Relaxed structures from a DFT study of an N vacancy near the interface of Si3N4 on Si(001)

They can include metastable forms and reference structures, such as a clean host or a free molecule. Learned potentials proposed many of the starting structures, and made any amorphous part.

A periodic cell (H18N71Si163, charge +3), relaxed in r2SCAN:
252
Lattice="11.5491 0 0 0 11.5491 0 0.5542 0.4135 28.1478" pbc="T T T"
N 8.305 8.693 0.026
N 6.889 3.58 0.079
N 11.467 5.065 0.087
H 0.127 6.048 0.216
N 6.625 10.807 0.189
H 7.891 6.855 0.252
N 4.067 3.932 0.457
N 4.155 0.267 0.555
Si 9.765 0.492 0.743
Si 6.869 9.268 0.743
Si 9.95 4.593 0.898
Si 9.803 8.482 0.991
Si 2.497 3.457 1.097
Si 5.647 3.825 1.23
Si 2.549 11.548 1.204
Si 2.707 7.716 1.284
Si 5.117 7.709 1.33
Si 5.624 11.561 1.412
Si 9.981 2.399 2.18
Si 2.121 5.64 2.333
Si 9.798 6.389 2.368
Si 5.868 5.824 2.534
Si 2.158 9.645 2.529
Si 9.71 10.234 2.491
Si 5.992 1.989 2.638
Si 2.266 1.823 2.687
Si 5.796 9.717 2.87
Si 8.071 2.175 3.712
Si 0.193 6.041 3.7
Si 7.892 6.055 3.749
Si 0.205 2.156 3.767
Si 0.135 9.887 3.789
Si 3.95 5.756 3.892
Si 7.909 9.832 3.952
Si 4.126 1.937 4.061
Si 3.848 9.655 4.147
Si 0.187 4.103 5.117
Si 7.936 4.086 5.112
Si 0.18 7.916 5.145
Si 0.187 0.238 5.19
Si 7.912 0.284 5.207
Si 7.869 7.865 5.244
Si 4.042 3.921 5.319
Si 3.97 7.665 5.321
Si 4.051 11.621 5.434
Si 9.833 4.059 6.515
Si 9.827 0.168 6.589
Si 2.063 4.025 6.572
Si 6.03 4.026 6.556
Si 5.948 7.834 6.601
Si 2.032 7.85 6.61
Si 9.824 7.857 6.553
Si 2.049 0.173 6.654
Si 6.033 0.17 6.664
Si 9.814 2.142 7.907
Si 9.818 5.945 7.939
Si 2.066 2.128 7.966
Si 5.984 2.132 7.965
Si 2.065 5.93 7.959
Si 5.976 5.92 7.961
Si 2.077 9.767 7.973
Si 5.984 9.752 7.971
Si 9.815 9.768 7.95
Si 4.022 2.146 9.286
Si 7.914 2.138 9.307
Si 11.7 2.132 9.323
Si 7.897 5.944 9.314
Si 11.717 5.935 9.333
Si 4.018 5.954 9.281
Si 7.895 9.732 9.337
Si 11.721 9.74 9.347
Si 4.03 9.767 9.298
Si 4.02 0.177 10.585
Si 7.892 0.175 10.6
Si 11.722 0.172 10.618
Si 7.881 4.05 10.707
Si 11.726 4.047 10.718
Si 4.003 4.061 10.667
Si 4.019 7.844 10.689
Si 7.876 7.816 10.737
Si 11.733 7.821 10.742
Si 2.108 0.197 11.948
Si 5.947 0.215 11.918
Si 5.915 4.082 12.033
Si 9.803 11.667 11.963
Si 2.114 4.077 12.08
Si 9.805 4.065 12.077
Si 2.125 7.824 12.114
Si 5.919 7.818 12.09
Si 9.803 7.779 12.106
Si 2.144 2.102 13.33
Si 5.875 2.12 13.299
Si 9.808 2.055 13.259
Si 2.067 9.849 13.319
Si 9.799 9.758 13.347
Si 5.976 9.854 13.263
Si 5.88 5.907 13.548
Si 2.139 5.928 13.587
Si 9.805 5.912 13.58
Si 7.845 2.02 14.523
Si 11.739 2.026 14.592
Si 4.043 10.005 14.569
Si 7.856 9.726 14.672
Si 11.712 9.771 14.72
Si 4.015 2.202 14.785
Si 7.809 5.839 14.909
Si 11.767 5.922 14.98
Si 4.023 5.918 15.105
Si 7.86 11.71 15.9
Si 4.113 8.203 15.968
Si 11.622 11.729 16.01
Si 4.005 0.276 16.092
Si 7.874 3.741 16.068
Si 11.722 3.798 16.089
Si 7.779 7.855 16.135
Si 11.83 7.973 16.246
Si 3.99 3.817 16.566
H 9.591 9.785 17.124
Si 9.675 0.679 17.296
Si 9.808 3.161 17.282
Si 9.733 8.3 17.325
Si 2.358 8.678 17.409
Si 6.017 11.697 17.379
Si 1.991 11.792 17.414
Si 5.904 8.516 17.463
Si 6.168 3.217 17.628
Si 1.807 3.327 17.746
N 6.069 10.129 18.151
N 2.086 10.249 18.254
N 6.26 1.544 18.422
N 1.626 1.649 18.47
N 2.769 7.441 18.557
N 5.657 7.382 18.748
H 6.385 6.675 18.822
N 9.823 4.007 18.862
N 6.653 4.329 18.918
H 11.586 7.168 18.893
H 6.718 10.093 18.947
N 1.341 4.537 18.951
N 4.021 5.106 19.429
Si 4.179 6.84 19.424
N 11.118 9.885 19.443
Si 9.918 11.15 19.422
Si 8.232 4.053 19.64
Si 1.349 7.322 19.55
Si 9.805 8.709 19.636
Si 11.333 4.268 19.784
Si 1.228 10.147 19.811
Si 0.789 1.379 20.059
N 10.676 0.89 20.187
Si 6.419 1.668 20.195
Si 5.378 4.305 20.173
N 8.745 10.078 20.152
Si 2.488 4.896 20.285
H 10.05 1.666 20.379
N 7.853 2.574 20.545
N 1.614 8.725 20.557
N 5.124 2.704 20.682
N 0.528 2.94 20.669
N 1.741 6.326 20.831
N 1.587 11.541 20.809
H 3.974 10.244 20.883
N 9.276 7.748 20.998
N 8.394 5 21.068
H 6.115 8.622 21.065
N 4.153 7.19 21.196
N 10.927 5.066 21.314
N 5.983 0.542 21.475
Si 2.568 7.723 21.547
N 5.814 5.126 21.62
H 6.577 5.787 21.551
Si 8.336 9.201 21.626
Si 9.53 6.14 21.718
N 6.61 9.2 21.743
N 3.138 4.396 21.831
Si 8.324 3.514 21.94
N 3.971 10.394 21.894
Si 4.886 1.786 22.132
Si 11.257 3.479 22.058
Si 4.351 5.731 22.23
Si 2.648 11.485 22.243
N 9.808 2.707 22.344
Si 5.688 10.558 22.287
N 3.168 1.591 22.356
H 11.438 8.494 22.455
H 10.993 11.574 22.809
Si 2.528 3.133 22.85
N 11.201 7.776 23.134
N 2.356 8.097 23.123
N 0.839 3.077 23.238
N 8.959 9.505 23.258
N 8.994 6.431 23.44
N 7.966 3.695 23.63
N 5.456 2.003 23.786
N 2.087 10.86 23.823
N 10.87 11.528 23.821
N 8.23 0.89 23.853
Si 9.11 2.356 23.861
N 4.41 5.951 23.948
Si 9.709 8.02 23.917
Si 1.089 7.393 23.965
N 6.036 10.797 23.993
N 1.499 5.783 24.099
Si 9.22 11.032 24.195
Si 2.633 9.256 24.328
Si 6.589 0.845 24.417
N 3.139 3.547 24.38
Si 8.112 5.238 24.42
H 4.375 7.883 24.36
H 0.76 5.194 24.466
Si 2.982 5.236 24.739
N 4.251 8.817 24.753
Si 0.778 11.556 24.769
Si 11.962 2.78 24.851
N 10.253 2.573 25.046
Si 4.51 2.772 25.04
Si 5.807 5.555 24.986
N 1.345 8.439 25.33
Si 5.595 9.706 25.28
N 1.265 1.511 25.537
N 10.015 8.381 25.636
N 5.328 4.077 25.784
N 11.908 4.146 25.902
N 8.78 10.805 25.879
N 8.944 4.923 25.956
N 6.972 8.723 26.05
N 11.853 10.727 26.141
N 6.592 1.016 26.172
Si 10.23 3.824 26.176
Si 11.598 9.044 26.25
N 3.933 1.704 26.278
Si 8.658 9.187 26.389
N 2.91 5.355 26.485
N 5.451 6.392 26.536
N 4.841 10.542 26.563
Si 2.317 1.729 26.899
H 4.044 10.051 26.944
Si 8.039 0.43 26.977
Si 5.052 0.618 26.96
Si 4.537 4.998 27.023
Si 1.456 4.616 27.112
Si 6.512 7.491 27.185
H 10.145 3.349 27.564
Si 8.552 5.153 27.647
N 9.104 1.36 27.839
N 7.849 6.676 27.846
Si 12.021 11.078 27.802
N 2.078 3.203 27.895
H 2.897 8.283 27.995
N 11.643 9.255 28.031
N 2.048 11.897 27.972
H 7.762 3.027 28.104

A periodic cell (H18N71Si163, charge -1), relaxed in r2SCAN:
252
Lattice="11.5491 0 0 0 11.5491 0 0.5542 0.4135 28.1478" pbc="T T T"
H 7.237 2.532 0.006
N 6.903 3.501 0.083
N 11.449 5.049 0.079
H 7.8 6.747 0.225
N 6.563 10.561 0.186
H 0.188 5.987 0.332
Si 6.566 8.846 0.336
N 4.158 0.132 0.528
N 4.092 3.977 0.455
Si 9.711 0.434 0.785
Si 9.926 4.58 0.905
Si 9.683 8.464 0.891
Si 2.527 3.478 1.105
Si 5.67 3.796 1.241
Si 2.555 11.499 1.207
Si 2.948 7.729 1.438
Si 5.634 11.385 1.415
Si 5.306 7.861 1.967
Si 9.958 2.376 2.171
Si 9.77 6.385 2.346
Si 2.159 5.661 2.36
Si 9.605 10.181 2.454
Si 5.968 1.901 2.589
Si 5.909 5.738 2.644
Si 2.159 9.65 2.592
Si 2.28 1.811 2.662
Si 5.692 9.802 3.119
Si 0.199 2.15 3.746
Si 8.035 2.159 3.71
Si 0.186 6.048 3.684
Si 7.923 6.022 3.813
Si 0.074 9.87 3.753
Si 3.955 5.742 3.955
Si 7.849 9.874 3.998
Si 4.123 1.938 4.065
Si 3.766 9.8 4.308
Si 0.179 4.098 5.097
Si 7.944 4.055 5.138
Si 0.159 7.918 5.135
Si 0.15 0.229 5.172
Si 7.908 0.295 5.25
Si 7.857 7.885 5.249
Si 3.936 7.719 5.331
Si 4.021 3.905 5.353
Si 3.957 0.178 5.556
Si 9.839 4.044 6.529
Si 9.818 0.198 6.616
Si 2.033 4.023 6.588
Si 6.019 4.023 6.572
Si 2.005 7.85 6.621
Si 5.926 7.843 6.598
Si 9.81 7.86 6.56
Si 1.963 0.23 6.721
Si 6.003 0.201 6.69
Si 9.819 2.155 7.944
Si 9.81 5.946 7.938
Si 5.972 2.15 7.999
Si 2 2.165 8.026
Si 2.037 5.935 7.967
Si 5.96 5.934 7.957
Si 2.048 9.775 7.978
Si 5.966 9.763 7.97
Si 9.806 9.774 7.953
Si 3.994 2.158 9.301
Si 7.906 2.153 9.33
Si 7.881 5.95 9.31
Si 11.7 5.935 9.348
Si 3.999 5.958 9.282
Si 7.879 9.745 9.336
Si 4.01 9.779 9.298
Si 11.668 2.161 9.396
Si 11.707 9.751 9.362
Si 4.01 0.185 10.594
Si 7.888 0.184 10.608
Si 11.707 0.174 10.644
Si 3.989 4.075 10.682
Si 7.875 4.073 10.721
Si 4.007 7.85 10.692
Si 7.868 7.823 10.735
Si 11.704 4.076 10.766
Si 11.717 7.821 10.751
Si 5.943 0.224 11.92
Si 2.101 0.203 11.96
Si 5.906 4.09 12.042
Si 9.79 11.67 11.977
Si 2.107 4.087 12.104
Si 9.785 4.081 12.106
Si 2.113 7.833 12.118
Si 5.911 7.831 12.092
Si 9.788 7.787 12.111
Si 2.145 2.104 13.349
Si 5.878 2.13 13.309
Si 9.805 2.061 13.268
Si 2.068 9.854 13.328
Si 5.971 9.87 13.272
Si 9.79 9.758 13.36
Si 2.139 5.939 13.602
Si 5.876 5.918 13.556
Si 9.795 5.927 13.601
Si 7.851 2.021 14.521
Si 11.731 2.023 14.591
Si 4.041 10.018 14.565
Si 7.855 9.736 14.675
Si 11.706 9.781 14.715
Si 4.022 2.198 14.786
Si 7.803 5.849 14.92
Si 11.761 5.932 14.987
Si 4.023 5.933 15.113
Si 7.847 11.72 15.913
Si 4.12 8.225 15.974
Si 11.642 11.728 16.022
Si 4.006 0.278 16.11
Si 7.876 3.742 16.067
Si 11.732 3.795 16.089
Si 7.767 7.867 16.146
Si 11.842 7.983 16.246
Si 3.996 3.816 16.564
H 9.609 9.789 17.116
Si 9.678 0.681 17.276
Si 9.815 3.157 17.269
Si 9.74 8.302 17.299
Si 2.362 8.685 17.401
Si 6.019 11.702 17.366
Si 1.996 11.791 17.399
Si 5.907 8.534 17.464
Si 6.17 3.223 17.615
Si 1.818 3.32 17.733
N 6.071 10.14 18.172
N 2.119 10.252 18.26
N 6.256 1.558 18.416
N 1.647 1.649 18.474
N 2.776 7.433 18.543
N 5.661 7.381 18.739
H 6.385 6.669 18.794
N 9.839 4.006 18.851
N 6.666 4.338 18.909
N 1.355 4.531 18.943
H 11.587 7.149 18.88
H 6.804 10.109 18.892
N 4.033 5.102 19.421
Si 4.184 6.836 19.409
N 11.135 9.889 19.416
Si 9.935 11.156 19.389
Si 1.354 7.311 19.527
Si 8.247 4.054 19.623
Si 9.823 8.71 19.603
Si 11.348 4.258 19.773
Si 1.243 10.147 19.792
Si 0.804 1.375 20.045
N 8.759 10.077 20.108
N 10.692 0.882 20.182
Si 6.425 1.685 20.174
Si 5.398 4.317 20.165
Si 2.5 4.887 20.275
H 10.068 1.653 20.393
N 7.87 2.576 20.526
N 1.608 8.714 20.534
N 5.146 2.726 20.691
N 0.544 2.934 20.661
N 1.75 6.319 20.81
H 3.992 10.295 20.818
N 1.6 11.537 20.8
N 8.412 5 21.047
N 9.293 7.745 20.963
H 6.162 8.659 20.972
N 4.158 7.185 21.177
N 10.944 5.059 21.298
N 6 0.559 21.443
H 6.578 5.822 21.543
Si 2.573 7.717 21.519
N 5.829 5.147 21.607
Si 8.363 9.212 21.59
Si 9.551 6.139 21.699
N 6.634 9.21 21.687
N 3.147 4.393 21.824
N 3.993 10.404 21.833
Si 8.347 3.514 21.922
Si 4.918 1.796 22.14
Si 11.279 3.478 22.052
Si 4.355 5.728 22.219
Si 5.712 10.569 22.23
Si 2.674 11.486 22.222
N 3.196 1.592 22.346
N 9.829 2.706 22.324
H 11.483 8.438 22.372
H 11.031 11.554 22.797
Si 2.552 3.129 22.856
N 11.231 7.741 23.066
N 2.362 8.089 23.088
N 0.861 3.074 23.232
N 9.015 9.522 23.19
N 9.012 6.425 23.407
N 7.985 3.694 23.605
N 8.252 0.893 23.828
N 5.483 2.003 23.797
Si 9.128 2.355 23.844
N 2.119 10.855 23.796
N 10.903 11.526 23.808
N 4.411 5.934 23.926
Si 1.106 7.387 23.943
Si 9.744 8.019 23.854
N 6.072 10.809 23.912
N 1.509 5.774 24.101
H 4.401 7.861 24.224
Si 9.244 11.036 24.177
Si 2.671 9.246 24.29
Si 6.618 0.831 24.423
N 3.162 3.534 24.387
Si 8.118 5.237 24.406
H 0.773 5.208 24.517
N 4.307 8.801 24.605
Si 2.995 5.227 24.747
Si 0.812 11.553 24.762
Si 11.985 2.775 24.851
N 10.277 2.565 25.018
Si 5.81 5.567 24.982
Si 4.533 2.758 25.07
Si 5.693 9.633 25.133
N 1.384 8.443 25.296
N 1.298 1.508 25.526
N 10.097 8.366 25.537
N 7.108 8.56 25.609
N 5.328 4.093 25.794
N 8.79 10.768 25.836
N 11.916 4.133 25.908
N 8.946 4.893 25.933
N 11.888 10.722 26.127
N 6.609 0.948 26.172
Si 10.232 3.797 26.174
Si 11.63 9.04 26.227
N 3.962 1.645 26.276
Si 8.696 9.116 26.25
N 4.925 10.444 26.448
N 2.911 5.365 26.485
N 5.431 6.45 26.474
Si 5.073 0.512 26.945
Si 2.345 1.706 26.913
H 4.227 9.868 26.901
Si 4.556 5.056 27.028
Si 6.578 7.574 26.999
Si 8.001 11.832 27.042
Si 1.464 4.607 27.125
H 10.12 3.254 27.526
Si 8.525 5.101 27.633
N 7.751 6.586 27.805
Si 12.001 11.066 27.806
N 9.026 1.262 27.888
N 2.119 3.199 27.883
N 8.817 8.977 27.997
N 11.604 9.243 28.001
N 2.039 11.882 27.974
H 3.24 8.322 28.123

A periodic cell (H18N71Si163, net moment 1 μB), relaxed in r2SCAN:
252
Lattice="11.5491 0 0 0 11.5491 0 0.5542 0.4135 28.1478" pbc="T T T"
N 6.87 3.618 0.06
N 11.445 5.061 0.056
N 6.728 10.847 0.182
H 0.198 5.989 0.326
H 7.843 6.875 0.351
N 4.18 0.218 0.532
N 4.058 3.922 0.457
Si 9.78 0.496 0.688
Si 9.936 4.574 0.885
Si 9.895 8.39 0.953
Si 7.575 9.675 1.039
Si 2.491 3.446 1.102
Si 5.642 3.825 1.242
Si 2.572 11.503 1.193
Si 2.723 7.652 1.303
Si 5.102 7.732 1.287
Si 5.649 11.503 1.398
Si 9.957 2.37 2.172
Si 2.101 5.608 2.351
Si 9.805 6.341 2.369
Si 5.824 5.836 2.503
Si 2.153 9.604 2.511
Si 9.59 10.158 2.471
Si 5.968 1.954 2.608
Si 2.269 1.788 2.664
Si 5.789 9.574 2.736
Si 0.196 2.13 3.747
Si 8.038 2.144 3.705
Si 0.184 6.006 3.715
Si 7.855 6.045 3.727
Si 0.129 9.871 3.763
Si 3.939 5.737 3.89
Si 7.816 9.791 4.01
Si 4.119 1.93 4.054
Si 3.877 9.675 4.104
Si 0.173 4.067 5.111
Si 7.922 4.069 5.089
Si 0.168 7.9 5.125
Si 0.163 0.216 5.171
Si 7.888 0.258 5.219
Si 4.026 3.908 5.313
Si 3.956 7.679 5.28
Si 7.855 7.825 5.262
Si 4.029 11.612 5.418
Si 6.015 4.01 6.545
Si 9.814 4.035 6.504
Si 2.035 0.16 6.64
Si 9.811 0.154 6.586
Si 2.049 4.005 6.567
Si 2.03 7.841 6.587
Si 5.92 7.809 6.593
Si 9.821 7.832 6.552
Si 6.004 0.161 6.665
Si 9.803 2.127 7.903
Si 2.054 5.92 7.94
Si 9.816 5.921 7.93
Si 9.805 9.746 7.941
Si 2.047 2.111 7.961
Si 5.97 2.124 7.964
Si 5.96 5.904 7.953
Si 2.066 9.749 7.959
Si 5.97 9.733 7.959
Si 4.005 2.132 9.284
Si 7.902 2.123 9.305
Si 11.689 2.119 9.325
Si 4.002 5.935 9.277
Si 7.885 5.929 9.301
Si 11.715 5.915 9.326
Si 7.881 9.72 9.329
Si 11.716 9.726 9.339
Si 4.017 9.756 9.293
Si 4.015 0.165 10.586
Si 7.887 0.162 10.596
Si 11.712 11.703 10.616
Si 3.992 4.049 10.671
Si 7.877 4.044 10.702
Si 11.722 4.035 10.72
Si 4.011 7.828 10.688
Si 7.869 7.8 10.729
Si 11.724 7.799 10.736
Si 2.1 0.186 11.947
Si 5.946 0.204 11.916
Si 5.91 4.067 12.032
Si 9.797 11.652 11.959
Si 2.107 4.06 12.089
Si 9.8 4.051 12.072
Si 2.114 7.814 12.111
Si 5.914 7.811 12.09
Si 9.794 7.768 12.098
Si 9.81 2.043 13.255
Si 2.143 2.083 13.345
Si 5.88 2.11 13.305
Si 9.794 9.74 13.349
Si 2.067 9.838 13.322
Si 5.971 9.851 13.271
Si 2.136 5.916 13.592
Si 5.878 5.896 13.55
Si 9.802 5.899 13.58
Si 7.856 2.005 14.515
Si 11.729 2.009 14.591
Si 4.038 10.002 14.565
Si 7.859 9.72 14.669
Si 11.704 9.766 14.713
Si 4.021 2.179 14.784
Si 7.81 5.828 14.908
Si 11.76 5.915 14.981
Si 4.021 5.913 15.107
Si 7.849 11.705 15.91
Si 4.112 8.208 15.974
Si 11.637 11.714 16.023
Si 4.003 0.263 16.114
Si 7.874 3.725 16.065
Si 11.726 3.782 16.091
Si 7.77 7.848 16.139
Si 11.836 7.967 16.247
Si 3.993 3.798 16.564
H 9.604 9.774 17.124
Si 9.675 0.666 17.283
Si 9.809 3.144 17.276
Si 9.735 8.287 17.308
Si 2.355 8.675 17.406
Si 6.021 11.685 17.365
Si 1.989 11.782 17.404
Si 5.906 8.515 17.459
Si 6.17 3.204 17.62
Si 1.812 3.314 17.74
N 6.073 10.121 18.164
N 2.105 10.243 18.267
N 6.263 1.537 18.423
N 1.636 1.642 18.48
N 2.772 7.433 18.558
N 5.661 7.372 18.744
H 6.378 6.653 18.794
N 9.827 3.997 18.859
N 6.658 4.322 18.914
H 11.585 7.157 18.9
H 6.797 10.089 18.893
N 1.349 4.529 18.951
N 4.026 5.101 19.426
Si 4.184 6.834 19.417
N 11.125 9.878 19.437
Si 9.925 11.146 19.404
Si 1.352 7.316 19.546
Si 8.236 4.045 19.633
Si 9.813 8.701 19.617
Si 11.338 4.258 19.776
Si 1.236 10.141 19.802
Si 0.792 1.37 20.051
N 8.748 10.067 20.13
N 10.679 0.874 20.197
Si 6.418 1.664 20.184
Si 5.383 4.301 20.166
Si 2.495 4.892 20.281
H 10.055 1.65 20.388
N 7.851 2.572 20.547
N 1.612 8.717 20.555
N 5.126 2.703 20.679
N 0.526 2.931 20.664
N 1.748 6.321 20.829
N 1.589 11.533 20.811
H 3.982 10.26 20.872
N 9.283 7.741 20.984
H 6.136 8.654 21.013
N 8.399 4.998 21.06
N 4.16 7.184 21.191
N 10.933 5.062 21.305
N 5.985 0.541 21.468
H 6.584 5.782 21.544
Si 2.576 7.719 21.539
N 5.821 5.123 21.613
Si 8.346 9.198 21.606
Si 9.537 6.137 21.709
N 6.618 9.199 21.726
N 3.146 4.394 21.828
Si 8.326 3.515 21.937
N 3.978 10.396 21.885
Si 4.891 1.784 22.127
Si 11.262 3.478 22.052
Si 4.362 5.729 22.232
Si 2.651 11.483 22.239
N 9.812 2.711 22.337
Si 5.696 10.556 22.28
N 3.172 1.589 22.351
H 11.455 8.473 22.421
Si 2.537 3.133 22.849
H 11.005 11.58 22.802
N 11.217 7.767 23.112
N 2.371 8.1 23.112
N 0.847 3.075 23.229
N 8.976 9.504 23.228
N 9.005 6.43 23.429
N 7.973 3.702 23.627
N 8.238 0.896 23.835
N 5.462 2.002 23.778
N 2.093 10.859 23.821
N 10.876 11.529 23.812
Si 9.116 2.363 23.856
N 4.427 5.951 23.948
Si 9.727 8.021 23.901
Si 1.105 7.394 23.952
N 6.052 10.791 23.98
N 1.519 5.786 24.093
Si 9.222 11.027 24.178
H 4.388 7.88 24.34
Si 2.651 9.255 24.322
Si 6.597 0.842 24.406
N 3.15 3.547 24.375
Si 8.118 5.245 24.424
H 0.784 5.204 24.484
Si 3.001 5.237 24.742
N 4.27 8.815 24.73
Si 11.97 2.785 24.845
Si 0.778 11.554 24.771
N 10.261 2.595 25.033
Si 4.522 2.775 25.041
Si 5.824 5.57 25.011
N 1.357 8.444 25.312
Si 5.627 9.686 25.274
N 1.269 1.511 25.53
N 10.03 8.384 25.606
N 5.333 4.08 25.782
N 8.758 10.787 25.834
N 11.924 4.156 25.881
N 8.949 4.933 25.959
N 6.968 8.701 26.033
N 11.844 10.726 26.141
N 6.599 1.026 26.153
Si 10.243 3.84 26.175
Si 11.611 9.038 26.24
N 3.942 1.702 26.271
Si 8.643 9.168 26.371
N 2.92 5.354 26.484
N 5.481 6.39 26.548
N 4.854 10.543 26.527
Si 8.062 0.441 26.937
Si 5.065 0.609 26.946
Si 2.327 1.725 26.896
Si 4.552 5.008 27.033
H 4.128 10.015 26.991
Si 1.462 4.615 27.107
Si 6.471 7.549 27.27
H 10.21 3.381 27.563
N 9.206 1.369 27.701
Si 8.544 5.199 27.653
N 7.875 6.734 27.842
Si 12.056 11.049 27.809
N 2.076 3.196 27.882
H 7.723 3.069 28.039
H 2.853 8.213 28.029
N 11.743 9.226 28.025
N 2.07 11.885 27.953
N 8.996 9.12 28.094
